Relaxed structures from a DFT study of Al substituting for Cu at the metastable form of the coincidence interface of Al-terminated θ-CuAl2(001) with Ta-terminated WC-type TaN(0001)

They can include metastable forms and reference structures, such as a clean host or a free molecule. Learned potentials proposed many of the starting structures, and made any amorphous part.

A slab (Al63Cu30N45Ta60), relaxed in r2SCAN with the first 48 atoms held:
198
Lattice="6.0007 6.0007 0 -12.0015 6.0007 0 0 0 35.87" pbc="T T F"
N 1.967 2.003 13.746
N -9.244 5.205 13.701
N -1.64 5.608 13.749
N 5.959 5.995 13.748
N -4.458 6.418 13.737
N -7.236 7.208 13.728
N -5.248 9.198 13.729
N -0.849 2.811 13.8
N -3.647 3.6 13.75
N 3.955 4.006 13.758
N -6.449 4.395 13.77
N 1.171 4.793 13.791
N 3.167 6.791 13.792
N 0.359 7.603 13.777
N -2.434 8.411 13.771
Ta -2.058 4.021 15.233
Ta -4.83 4.807 15.187
Ta -7.667 5.622 15.172
Ta -0.032 5.969 15.22
Ta -10.415 6.375 15.155
Ta -2.847 6.792 15.186
Ta 1.994 7.993 15.224
Ta -8.406 8.381 15.191
Ta -3.663 9.628 15.174
Ta -6.42 10.367 15.196
Ta -1.217 1.165 15.271
Ta 0.796 3.179 15.269
Ta 2.786 5.175 15.32
Ta -5.641 7.603 15.251
Ta -0.816 8.777 15.311
Cu -6.507 4.689 17.241
Cu -2.725 8.471 17.238
Cu -9.609 7.434 17.337
Cu -5.468 11.582 17.341
Cu -2.266 2.542 17.418
Cu -0.575 4.23 17.422
Al -4.4 3.554 17.631
Al -8.997 4.958 17.6
Al -4.42 6.395 17.588
Al -1.588 6.365 17.612
Al 1.157 6.792 17.597
Al -7.696 9.639 17.56
Al -7.13 7.01 17.697
Al -5.054 9.099 17.7
Al 0.059 1.906 17.804
Al 1.781 4.058 17.799
Al 3.898 6.176 17.794
Al -0.806 8.773 18.719
Al 0.403 1.555 4.409
Ta -1.271 1.193 6.507
Ta 0.768 3.232 6.506
Ta -2.046 4.008 6.507
Ta -4.843 4.804 6.504
Ta 2.753 5.209 6.513
Ta -7.635 5.598 6.5
Ta -0.036 6.008 6.516
Ta -10.41 6.371 6.507
Ta -2.843 6.804 6.504
Ta -5.647 7.608 6.501
Ta 1.954 7.998 6.517
Ta -8.439 8.405 6.494
Ta -0.839 8.801 6.505
Ta -3.637 9.596 6.5
Ta -6.444 10.4 6.494
N 1.962 2.008 7.972
N -0.85 2.811 7.983
N -3.644 3.605 7.983
N 3.958 4.004 7.972
N -6.442 4.402 7.978
N 1.158 4.817 7.991
N -9.233 5.193 7.977
N -1.644 5.606 7.983
N 5.954 6 7.972
N -4.441 6.403 7.977
N 3.145 6.804 7.991
N -7.241 7.205 7.971
N 0.357 7.605 7.989
N -2.441 8.403 7.978
N -5.244 9.203 7.972
Ta -1.238 1.201 9.415
Ta 0.761 3.2 9.414
Ta -2.037 3.999 9.414
Ta -4.836 4.798 9.406
Ta 2.762 5.2 9.42
Ta -7.636 5.598 9.399
Ta -0.037 5.999 9.418
Ta -10.441 6.402 9.399
Ta -2.836 6.798 9.406
Ta -5.637 7.598 9.4
Ta 1.963 7.999 9.419
Ta -8.439 8.401 9.401
Ta -0.835 8.797 9.41
Ta -3.636 9.597 9.399
Ta -6.439 10.4 9.401
N -9.241 5.201 10.846
N 1.957 2.007 10.857
N -0.84 2.802 10.877
N -3.64 3.6 10.87
N 3.958 4.005 10.862
N -6.44 4.397 10.861
N 1.16 4.801 10.879
N -1.639 5.601 10.87
N 5.955 6.005 10.858
N -4.441 6.402 10.859
N 3.161 6.802 10.88
N -7.241 7.203 10.851
N 0.36 7.602 10.875
N -2.436 8.402 10.861
N -5.242 9.202 10.852
Ta -1.239 1.201 12.337
Ta 0.761 3.2 12.336
Ta -2.038 3.999 12.325
Ta -4.84 4.797 12.312
Ta 2.763 5.199 12.34
Ta -7.637 5.597 12.296
Ta -0.035 6 12.33
Ta -10.441 6.402 12.293
Ta -2.837 6.801 12.311
Ta -5.639 7.6 12.304
Ta 1.962 7.997 12.331
Ta -8.439 8.402 12.305
Ta -0.837 8.799 12.334
Ta -3.636 9.598 12.296
Ta -6.441 10.401 12.306
Cu -3.442 1.896 19.331
Cu 0.05 5.397 19.342
Cu -8.827 8.339 19.336
Cu -6.379 10.782 19.326
Cu -5.913 5.19 19.434
Cu -3.215 7.878 19.438
Al -1.899 3.857 19.831
Al -10.272 6.233 19.875
Al -1.132 1.064 20.378
Al 0.893 3.106 20.393
Al -8.302 4.278 20.583
Al -7.07 7.121 20.636
Al -5.142 9.059 20.634
Al -5.161 3.087 20.737
Al -3.853 5.818 20.719
Al 1.93 6.03 20.724
Al -1.116 7.131 20.741
Al 3.783 4.189 20.75
Cu -3.072 2.156 21.666
Cu -0.183 5.066 21.694
Cu -9.167 8.028 21.685
Cu -6.064 11.138 21.69
Cu -6.138 5.119 21.795
Cu -3.149 8.116 21.8
Al -1.055 3.037 22.847
Al 0.833 1.136 22.88
Al 1.88 4.126 22.909
Al 3.87 6.084 22.914
Al -4.086 4.178 23.026
Al -8.191 6.049 22.994
Al -2.202 6.073 23.032
Al -5.177 7.14 22.982
Al 0.811 7.171 22.953
Al -7.079 9.066 22.981
Al -1.106 9.091 22.961
Al -4.09 10.174 22.99
Cu -3.105 2.118 24.061
Cu -0.153 5.108 24.1
Cu -9.166 8.113 24.106
Cu -6.127 5.124 24.219
Cu -3.151 8.122 24.198
Cu -6.119 11.135 24.152
Al -2.207 4.181 25.244
Al 1.907 6.077 25.235
Al -1.072 1.184 25.261
Al -5.177 3.065 25.319
Al 0.783 3.062 25.251
Al -8.158 4.157 25.28
Al 3.807 4.174 25.281
Al -10.08 6.066 25.344
Al -7.149 7.152 25.303
Al -1.084 7.204 25.335
Al -5.222 9.088 25.308
Al -4.1 6.088 25.393
Cu -3.126 2.13 26.518
Cu -0.193 5.144 26.549
Cu -9.151 8.146 26.588
Cu -3.225 8.178 26.608
Cu -6.178 5.132 26.729
Cu -6.131 11.092 26.674
Al 0.69 1.294 27.487
Al -3.97 4.144 27.534
Al 1.777 4.214 27.525
Al 3.747 6.133 27.504
Al 0.871 7.137 27.54
Al -1.138 3.128 27.568
Al -9.013 4.835 27.727
Al -2.095 6.154 27.705
Al -0.955 8.946 27.682
Al -7.686 9.574 27.938
Al -7.429 6.92 28.005
Al -4.717 6.656 28.084
Al -5.125 9.287 28.122
Al -2.979 8.368 29.29

A slab (Al62Cu31N45Ta60), relaxed in r2SCAN with the first 48 atoms held:
198
Lattice="6.0007 6.0007 0 -12.0015 6.0007 0 0 0 35.87" pbc="T T F"
N 1.967 2.003 13.746
N -9.244 5.205 13.701
N -1.64 5.608 13.749
N 5.959 5.995 13.748
N -4.458 6.418 13.737
N -7.236 7.208 13.728
N -5.248 9.198 13.729
N -0.849 2.811 13.8
N -3.647 3.6 13.75
N 3.955 4.006 13.758
N -6.449 4.395 13.77
N 1.171 4.793 13.791
N 3.167 6.791 13.792
N 0.359 7.603 13.777
N -2.434 8.411 13.771
Ta -2.058 4.021 15.233
Ta -4.83 4.807 15.187
Ta -7.667 5.622 15.172
Ta -0.032 5.969 15.22
Ta -10.415 6.375 15.155
Ta -2.847 6.792 15.186
Ta 1.994 7.993 15.224
Ta -8.406 8.381 15.191
Ta -3.663 9.628 15.174
Ta -6.42 10.367 15.196
Ta -1.217 1.165 15.271
Ta 0.796 3.179 15.269
Ta 2.786 5.175 15.32
Ta -5.641 7.603 15.251
Ta -0.816 8.777 15.311
Cu -6.507 4.689 17.241
Cu -2.725 8.471 17.238
Cu -9.609 7.434 17.337
Cu -5.468 11.582 17.341
Cu -2.266 2.542 17.418
Cu -0.575 4.23 17.422
Al -4.4 3.554 17.631
Al -8.997 4.958 17.6
Al -4.42 6.395 17.588
Al -1.588 6.365 17.612
Al 1.157 6.792 17.597
Al -7.696 9.639 17.56
Al -7.13 7.01 17.697
Al -5.054 9.099 17.7
Al 0.059 1.906 17.804
Al 1.781 4.058 17.799
Al 3.898 6.176 17.794
Al -0.806 8.773 18.719
Ta -1.244 1.205 6.514
Ta 0.756 3.206 6.513
Ta -2.042 4.003 6.514
Ta -4.841 4.802 6.507
Ta 2.757 5.206 6.514
Ta -7.642 5.603 6.5
Ta -0.041 6.003 6.515
Ta -10.445 6.406 6.503
Ta -2.84 6.802 6.507
Ta -5.642 7.604 6.5
Ta 1.959 8.003 6.515
Ta -8.445 8.406 6.504
Ta -0.84 8.802 6.508
Ta -3.642 9.604 6.5
Ta -6.445 10.406 6.504
N 1.955 2.007 7.98
N -0.843 2.805 7.99
N -3.642 3.603 7.987
N 3.955 4.007 7.981
N -6.442 4.402 7.979
N 1.157 4.805 7.99
N -9.245 5.205 7.973
N -1.641 5.603 7.987
N 5.955 6.007 7.98
N -4.442 6.403 7.978
N 3.157 6.805 7.99
N -7.245 7.206 7.973
N 0.358 7.604 7.988
N -2.441 8.404 7.979
N -5.245 9.206 7.974
Ta -1.239 1.2 9.416
Ta 0.762 3.2 9.415
Ta -2.037 3.998 9.414
Ta -4.837 4.797 9.405
Ta 2.762 5.2 9.417
Ta -7.637 5.598 9.396
Ta -0.036 5.998 9.416
Ta -10.44 6.4 9.399
Ta -2.836 6.798 9.405
Ta -5.637 7.599 9.397
Ta 1.964 7.998 9.416
Ta -8.439 8.401 9.401
Ta -0.836 8.798 9.409
Ta -3.637 9.599 9.396
Ta -6.439 10.401 9.402
N -9.241 5.202 10.846
N 1.957 2.007 10.859
N -0.841 2.802 10.879
N -3.64 3.599 10.87
N 3.957 4.005 10.863
N -6.441 4.398 10.861
N 1.161 4.802 10.88
N -1.638 5.602 10.87
N 5.955 6.005 10.86
N -4.441 6.402 10.858
N 3.16 6.801 10.881
N -7.241 7.203 10.851
N 0.36 7.602 10.875
N -2.436 8.402 10.861
N -5.242 9.202 10.851
Ta -1.239 1.201 12.338
Ta 0.761 3.2 12.336
Ta -2.037 3.999 12.325
Ta -4.84 4.797 12.311
Ta 2.763 5.2 12.34
Ta -7.637 5.597 12.295
Ta -0.035 6 12.329
Ta -10.441 6.402 12.293
Ta -2.836 6.801 12.311
Ta -5.639 7.6 12.303
Ta 1.962 7.996 12.33
Ta -8.439 8.402 12.305
Ta -0.837 8.799 12.333
Ta -3.636 9.598 12.295
Ta -6.441 10.401 12.306
Cu -3.455 1.915 19.33
Cu 0.034 5.406 19.344
Cu -8.816 8.334 19.329
Cu -6.373 10.767 19.314
Cu -5.918 5.177 19.451
Cu -3.204 7.875 19.451
Al -1.911 3.867 19.842
Al -10.255 6.219 19.892
Al -1.131 1.062 20.351
Al 0.899 3.107 20.375
Al -8.282 4.258 20.608
Al -7.059 7.111 20.637
Al -5.131 9.045 20.639
Al 3.782 4.192 20.733
Al 1.924 6.041 20.713
Al -5.176 3.09 20.762
Al -3.878 5.838 20.752
Al -1.118 7.143 20.765
Cu -3.068 2.158 21.655
Cu -0.174 5.065 21.696
Cu -9.146 8.03 21.669
Cu -6.048 11.136 21.659
Cu -6.146 5.123 21.836
Cu -3.149 8.115 21.832
Al 0.849 1.142 22.827
Al -1.052 3.042 22.848
Al 1.898 4.126 22.886
Al 3.869 6.077 22.874
Al -4.093 4.181 23.044
Al -8.177 6.052 23.031
Al -2.2 6.052 23.039
Al -5.162 7.124 23.048
Al 0.815 7.167 22.963
Al -7.056 9.056 22.958
Al -1.117 9.111 23.033
Al -4.071 10.169 23.003
Cu -3.097 2.114 24.035
Cu -0.127 5.093 24.099
Cu -9.125 8.14 24.089
Cu -6.124 11.116 24.097
Cu -3.119 8.128 24.244
Cu -6.142 5.109 24.299
Al -1.048 1.181 25.151
Al 0.836 3.064 25.207
Al 1.97 6.053 25.233
Al -10.156 6.178 25.208
Al -5.148 3.029 25.302
Al -2.162 4.153 25.258
Al 3.868 4.154 25.285
Al -1.048 7.14 25.305
Al -7.125 7.157 25.34
Al -5.187 9.083 25.325
Al -4.068 6.054 25.428
Al -8.229 4.211 25.463
Cu -3.076 2.098 26.46
Cu -0.09 5.104 26.544
Cu -9.114 8.111 26.65
Cu -6.037 11.127 26.642
Cu -3.109 8.116 26.654
Cu -6.169 5.016 26.862
Cu 0.315 1.641 27.193
Al 1.936 4.197 27.528
Al -3.949 4.09 27.551
Al 3.996 6.245 27.611
Al -0.632 8.543 27.617
Al -2.039 6.013 27.728
Al -1.315 3.307 27.773
Al 1.254 6.834 27.754
Al -10.027 6.101 27.889
Al -7.446 9.541 27.897
Al -4.736 9.467 28.046
Al -4.718 6.692 28.095
Al -7.413 6.889 28.054
Al -8.212 4.369 28.398
Al -2.8 8.02 29.361

A slab (Al63Cu30N45Ta60), relaxed in r2SCAN with the first 48 atoms held:
198
Lattice="6.0007 6.0007 0 -12.0015 6.0007 0 0 0 35.87" pbc="T T F"
N 1.967 2.003 13.746
N -9.244 5.205 13.701
N -1.64 5.608 13.749
N 5.959 5.995 13.748
N -4.458 6.418 13.737
N -7.236 7.208 13.728
N -5.248 9.198 13.729
N -0.849 2.811 13.8
N -3.647 3.6 13.75
N 3.955 4.006 13.758
N -6.449 4.395 13.77
N 1.171 4.793 13.791
N 3.167 6.791 13.792
N 0.359 7.603 13.777
N -2.434 8.411 13.771
Ta -2.058 4.021 15.233
Ta -4.83 4.807 15.187
Ta -7.667 5.622 15.172
Ta -0.032 5.969 15.22
Ta -10.415 6.375 15.155
Ta -2.847 6.792 15.186
Ta 1.994 7.993 15.224
Ta -8.406 8.381 15.191
Ta -3.663 9.628 15.174
Ta -6.42 10.367 15.196
Ta -1.217 1.165 15.271
Ta 0.796 3.179 15.269
Ta 2.786 5.175 15.32
Ta -5.641 7.603 15.251
Ta -0.816 8.777 15.311
Cu -6.507 4.689 17.241
Cu -2.725 8.471 17.238
Cu -9.609 7.434 17.337
Cu -5.468 11.582 17.341
Cu -2.266 2.542 17.418
Cu -0.575 4.23 17.422
Al -4.4 3.554 17.631
Al -8.997 4.958 17.6
Al -4.42 6.395 17.588
Al -1.588 6.365 17.612
Al 1.157 6.792 17.597
Al -7.696 9.639 17.56
Al -7.13 7.01 17.697
Al -5.054 9.099 17.7
Al 0.059 1.906 17.804
Al 1.781 4.058 17.799
Al 3.898 6.176 17.794
Al -0.806 8.773 18.719
Ta -1.244 1.205 6.514
Ta 0.756 3.206 6.514
Ta -2.041 4.003 6.514
Ta -4.841 4.802 6.507
Ta 2.757 5.206 6.515
Ta -7.642 5.603 6.5
Ta -0.041 6.003 6.515
Ta -10.445 6.406 6.503
Ta -2.84 6.802 6.507
Ta -5.642 7.604 6.5
Ta 1.959 8.003 6.515
Ta -8.445 8.406 6.504
Ta -0.84 8.802 6.508
Ta -3.642 9.604 6.5
Ta -6.445 10.406 6.504
N 1.955 2.007 7.98
N -0.843 2.805 7.99
N -3.642 3.603 7.987
N 3.955 4.007 7.981
N -6.442 4.402 7.979
N 1.157 4.805 7.99
N -9.245 5.205 7.973
N -1.641 5.603 7.987
N 5.955 6.007 7.98
N -4.442 6.403 7.978
N 3.157 6.805 7.991
N -7.245 7.206 7.974
N 0.358 7.604 7.988
N -2.441 8.404 7.979
N -5.245 9.206 7.974
Ta -1.239 1.199 9.416
Ta 0.762 3.2 9.416
Ta -2.037 3.998 9.415
Ta -4.837 4.797 9.406
Ta 2.762 5.2 9.417
Ta -7.637 5.598 9.396
Ta -0.036 5.998 9.416
Ta -10.44 6.4 9.399
Ta -2.836 6.798 9.406
Ta -5.637 7.599 9.397
Ta 1.964 7.998 9.416
Ta -8.439 8.401 9.401
Ta -0.836 8.798 9.41
Ta -3.637 9.599 9.396
Ta -6.439 10.401 9.402
N -9.241 5.202 10.846
N 1.957 2.007 10.859
N -0.841 2.802 10.879
N -3.64 3.599 10.871
N 3.957 4.005 10.863
N -6.441 4.398 10.861
N 1.161 4.802 10.88
N -1.638 5.602 10.87
N 5.955 6.005 10.86
N -4.441 6.402 10.858
N 3.16 6.801 10.881
N -7.241 7.203 10.851
N 0.36 7.602 10.875
N -2.436 8.402 10.862
N -5.242 9.202 10.851
Ta -1.239 1.201 12.338
Ta 0.761 3.2 12.337
Ta -2.038 3.999 12.325
Ta -4.84 4.797 12.311
Ta 2.763 5.2 12.34
Ta -7.637 5.597 12.295
Ta -0.035 6 12.329
Ta -10.441 6.402 12.293
Ta -2.837 6.801 12.311
Ta -5.639 7.6 12.303
Ta 1.962 7.997 12.33
Ta -8.439 8.402 12.305
Ta -0.837 8.799 12.333
Ta -3.636 9.598 12.295
Ta -6.441 10.401 12.306
Cu -3.438 1.891 19.344
Cu 0.05 5.393 19.349
Cu -8.821 8.347 19.333
Cu -6.386 10.783 19.324
Cu -5.899 5.188 19.426
Cu -3.216 7.863 19.435
Al -1.891 3.848 19.821
Al -10.275 6.233 19.871
Al -1.135 1.061 20.389
Al 0.892 3.114 20.4
Al -8.309 4.283 20.578
Al -7.067 7.118 20.63
Al -5.145 9.064 20.631
Al -5.165 3.081 20.741
Al -3.841 5.802 20.729
Al 1.917 6.031 20.741
Al -1.113 7.126 20.745
Al 3.774 4.198 20.758
Cu -3.078 2.154 21.688
Cu -0.187 5.063 21.716
Cu -9.173 8.02 21.669
Cu -6.071 11.14 21.689
Cu -6.14 5.115 21.782
Cu -3.149 8.115 21.788
Al 0.824 1.132 22.878
Al -1.054 3.042 22.883
Al 1.871 4.123 22.931
Al 3.874 6.078 22.932
Al -4.097 4.179 23.037
Al -8.193 6.04 22.974
Al -2.206 6.063 23.047
Al -5.186 7.142 22.964
Al 0.796 7.158 22.985
Al -7.083 9.071 22.977
Al -1.104 9.091 22.954
Al -4.097 10.182 22.977
Cu -3.108 2.115 24.064
Cu -0.161 5.109 24.146
Cu -9.159 8.099 24.08
Cu -6.134 5.12 24.21
Cu -3.165 8.129 24.169
Cu -6.125 11.137 24.166
Al -1.078 1.169 25.306
Al -5.195 3.065 25.338
Al 0.8 3.064 25.262
Al -8.176 4.156 25.256
Al -2.204 4.172 25.308
Al 3.805 4.169 25.286
Al -10.091 6.077 25.322
Al 1.901 6.058 25.291
Al -7.138 7.154 25.274
Al -1.113 7.176 25.349
Al -5.224 9.096 25.296
Al -4.104 6.084 25.374
Cu -3.142 2.115 26.441
Cu -0.202 5.125 26.623
Cu -9.126 8.142 26.56
Cu -3.238 8.176 26.576
Cu -6.182 5.129 26.719
Cu -6.144 11.11 26.704
Al 0.715 1.324 27.48
Al 1.77 4.163 27.578
Al -0.971 8.935 27.615
Al -1.191 3.129 27.732
Al -4.061 4.069 27.671
Al -9.048 4.873 27.679
Al -2.126 6.147 27.701
Al 3.794 6.211 27.712
Al 0.909 7.079 27.69
Al -4.709 6.652 28.044
Al -7.409 6.942 27.979
Al -7.713 9.597 27.959
Al -5.139 9.269 28.103
Al -3.187 2.131 29.241
Al -2.97 8.377 29.251

A slab (Al62Cu31N45Ta60), relaxed in r2SCAN with the first 48 atoms held:
198
Lattice="6.0007 6.0007 0 -12.0015 6.0007 0 0 0 35.87" pbc="T T F"
N 1.967 2.003 13.746
N -9.244 5.205 13.701
N -1.64 5.608 13.749
N 5.959 5.995 13.748
N -4.458 6.418 13.737
N -7.236 7.208 13.728
N -5.248 9.198 13.729
N -0.849 2.811 13.8
N -3.647 3.6 13.75
N 3.955 4.006 13.758
N -6.449 4.395 13.77
N 1.171 4.793 13.791
N 3.167 6.791 13.792
N 0.359 7.603 13.777
N -2.434 8.411 13.771
Ta -2.058 4.021 15.233
Ta -4.83 4.807 15.187
Ta -7.667 5.622 15.172
Ta -0.032 5.969 15.22
Ta -10.415 6.375 15.155
Ta -2.847 6.792 15.186
Ta 1.994 7.993 15.224
Ta -8.406 8.381 15.191
Ta -3.663 9.628 15.174
Ta -6.42 10.367 15.196
Ta -1.217 1.165 15.271
Ta 0.796 3.179 15.269
Ta 2.786 5.175 15.32
Ta -5.641 7.603 15.251
Ta -0.816 8.777 15.311
Cu -6.507 4.689 17.241
Cu -2.725 8.471 17.238
Cu -9.609 7.434 17.337
Cu -5.468 11.582 17.341
Cu -2.266 2.542 17.418
Cu -0.575 4.23 17.422
Al -4.4 3.554 17.631
Al -8.997 4.958 17.6
Al -4.42 6.395 17.588
Al -1.588 6.365 17.612
Al 1.157 6.792 17.597
Al -7.696 9.639 17.56
Al -7.13 7.01 17.697
Al -5.054 9.099 17.7
Al 0.059 1.906 17.804
Al 1.781 4.058 17.799
Al 3.898 6.176 17.794
Al -0.806 8.773 18.719
Ta -1.244 1.205 6.514
Ta 0.756 3.206 6.513
Ta -2.042 4.003 6.514
Ta -4.841 4.802 6.507
Ta 2.757 5.206 6.514
Ta -7.642 5.603 6.5
Ta -0.041 6.003 6.515
Ta -10.445 6.406 6.503
Ta -2.84 6.802 6.507
Ta -5.642 7.604 6.5
Ta 1.959 8.003 6.515
Ta -8.445 8.406 6.504
Ta -0.84 8.802 6.508
Ta -3.642 9.604 6.5
Ta -6.445 10.406 6.504
N 1.955 2.007 7.98
N -0.843 2.804 7.99
N -3.642 3.603 7.987
N 3.955 4.007 7.981
N -6.442 4.402 7.979
N 1.157 4.805 7.99
N -9.245 5.205 7.973
N -1.641 5.603 7.987
N 5.955 6.007 7.98
N -4.442 6.403 7.978
N 3.157 6.805 7.99
N -7.245 7.206 7.973
N 0.358 7.604 7.988
N -2.441 8.404 7.979
N -5.245 9.206 7.974
Ta -1.239 1.2 9.416
Ta 0.762 3.2 9.415
Ta -2.037 3.998 9.415
Ta -4.837 4.797 9.405
Ta 2.762 5.2 9.417
Ta -7.637 5.598 9.396
Ta -0.036 5.998 9.416
Ta -10.44 6.4 9.399
Ta -2.836 6.798 9.405
Ta -5.637 7.599 9.397
Ta 1.964 7.998 9.416
Ta -8.439 8.401 9.401
Ta -0.836 8.798 9.409
Ta -3.637 9.599 9.396
Ta -6.439 10.401 9.402
N -9.241 5.202 10.846
N 1.957 2.007 10.859
N -0.841 2.802 10.879
N -3.64 3.599 10.871
N 3.957 4.005 10.863
N -6.441 4.397 10.861
N 1.161 4.802 10.88
N -1.638 5.601 10.87
N 5.955 6.005 10.86
N -4.441 6.402 10.858
N 3.16 6.801 10.881
N -7.241 7.203 10.851
N 0.36 7.602 10.875
N -2.436 8.402 10.862
N -5.242 9.202 10.852
Ta -1.239 1.201 12.337
Ta 0.761 3.2 12.336
Ta -2.038 3.999 12.325
Ta -4.84 4.797 12.311
Ta 2.763 5.2 12.34
Ta -7.637 5.597 12.295
Ta -0.035 6 12.329
Ta -10.441 6.402 12.293
Ta -2.837 6.801 12.311
Ta -5.639 7.6 12.303
Ta 1.962 7.997 12.33
Ta -8.439 8.402 12.305
Ta -0.837 8.799 12.333
Ta -3.636 9.598 12.295
Ta -6.441 10.401 12.306
Cu -3.448 1.891 19.332
Cu 0.052 5.392 19.349
Cu -8.822 8.344 19.333
Cu -6.379 10.774 19.325
Cu -5.905 5.194 19.429
Cu -3.213 7.869 19.437
Al -1.893 3.849 19.813
Al -10.268 6.232 19.874
Al -1.13 1.052 20.371
Al 0.894 3.109 20.403
Al -8.305 4.28 20.582
Al -7.068 7.123 20.635
Al -5.14 9.059 20.635
Al -5.166 3.085 20.74
Al -3.845 5.813 20.726
Al 1.926 6.029 20.734
Al -1.115 7.129 20.744
Al 3.782 4.188 20.758
Cu -3.065 2.164 21.653
Cu -0.181 5.069 21.716
Cu -9.169 8.023 21.677
Cu -6.066 11.136 21.692
Cu -6.139 5.119 21.787
Cu -3.149 8.114 21.797
Al 0.834 1.129 22.881
Al -1.049 3.04 22.867
Al 1.875 4.117 22.929
Al 3.87 6.074 22.917
Al -4.089 4.188 23.033
Al -8.192 6.047 22.983
Al -2.201 6.07 23.048
Al -5.186 7.144 22.977
Al 0.796 7.162 22.975
Al -7.087 9.066 22.989
Al -1.106 9.094 22.956
Al -4.093 10.181 22.987
Cu -3.108 2.116 24.008
Cu -0.159 5.111 24.14
Cu -9.168 8.1 24.101
Cu -6.131 5.126 24.213
Cu -3.159 8.125 24.183
Cu -6.128 11.137 24.163
Al -1.093 1.173 25.287
Al -5.19 3.075 25.328
Al 0.782 3.063 25.259
Al -8.171 4.159 25.252
Al -2.199 4.167 25.285
Al 3.795 4.171 25.286
Al -10.093 6.068 25.349
Al 1.895 6.072 25.279
Al -7.148 7.153 25.291
Al -5.228 9.095 25.303
Al -4.103 6.084 25.386
Al -1.097 7.189 25.354
Cu -3.145 2.12 26.373
Cu -0.207 5.129 26.611
Cu -9.15 8.138 26.588
Cu -3.227 8.191 26.582
Cu -6.192 5.138 26.733
Cu -6.161 11.115 26.689
Al 0.653 1.346 27.467
Al -4.043 4.104 27.642
Al 1.78 4.187 27.556
Al -0.929 8.916 27.633
Al -1.237 3.183 27.746
Al -8.954 4.844 27.706
Al -2.113 6.166 27.723
Al 3.788 6.219 27.71
Al 0.939 7.044 27.704
Al -7.408 6.955 28
Al -7.696 9.595 27.952
Al -4.716 6.689 28.051
Al -5.102 9.32 28.1
Cu -3.19 2.15 28.825
Al -2.953 8.368 29.26
